Relaxed crystal structures

Y5Co19P12 (P-62m), relaxed in r2SCAN:
{"group": "P-62m", "cell": {"a": 11.894, "c": 3.671}, "sites": [["Y", "2c", "1/3", "2/3", 0], ["Y", "3g", 0.1883, 0, 0.5], ["Co", "1a", 0, 0, 0], ["Co", "3f", 0.5546, 0, 0], ["Co", "3g", 0.7151, 0, 0.5], ["Co", "6j", 0.1774, 0.7996, 0], ["Co", "6k", 0.1246, 0.4841, 0.5], ["P", "3f", 0.3695, 0, 0], ["P", "3f", 0.8199, 0, 0], ["P", "6k", 0.1667, 0.6876, 0.5]]}

ScNi4P3 (Pnma), relaxed in r2SCAN:
{"group": "Pnma", "cell": {"a": 11.538, "b": 3.636, "c": 10.039}, "sites": [["Sc", "4c", 0.204, 0.75, 0.5819], ["Ni", "4c", 0.3021, 0.25, 0.3781], ["Ni", "4c", 0.3224, 0.25, 0.783], ["Ni", "4c", 0.0127, 0.25, 0.5906], ["Ni", "4c", 0.0691, 0.25, 0.9693], ["P", "4c", 0.1309, 0.25, 0.7649], ["P", "4c", 0.1065, 0.25, 0.3948], ["P", "4c", 0.3831, 0.25, 0.5816]]}

Sr3Pd2P3 (P-62m), relaxed in r2SCAN:
{"group": "P-62m", "cell": {"a": 7.226, "c": 4.312}, "sites": [["Sr", "3g", 0.6788, 0, 0.5], ["Pd", "2c", "1/3", "2/3", 0], ["P", "3f", 0.3479, 0, 0]]}
